Relaxed structures from a DFT study of gaseous Be(OH)2; name: dihydroxoberyllium

They can include metastable forms and fragments. An ion may have rearranged or come apart. Learned potentials proposed many of the starting structures.

The neutral form of Be(OH)2 (1 Be, 2 H and 2 O atoms, singlet), relaxed in ωB97X-D3(BJ):
5
pbc="F F F"
Be -0.153 0.004 -0.037
O -0.216 -1.426 -0.122
H 0.376 -2.007 -0.592
O -0.173 1.437 0.027
H 0.166 1.992 0.724

The cation of Be(OH)2 (1 Be, 2 H and 2 O atoms, charge +1, doublet), relaxed in ωB97X-D3(BJ):
5
pbc="F F F"
Be -0.084 -0.007 -0.156
O 0.174 -1.335 -0.271
H 0.278 -2.256 -0.496
O -0.333 1.538 0.071
H -0.034 2.059 0.852
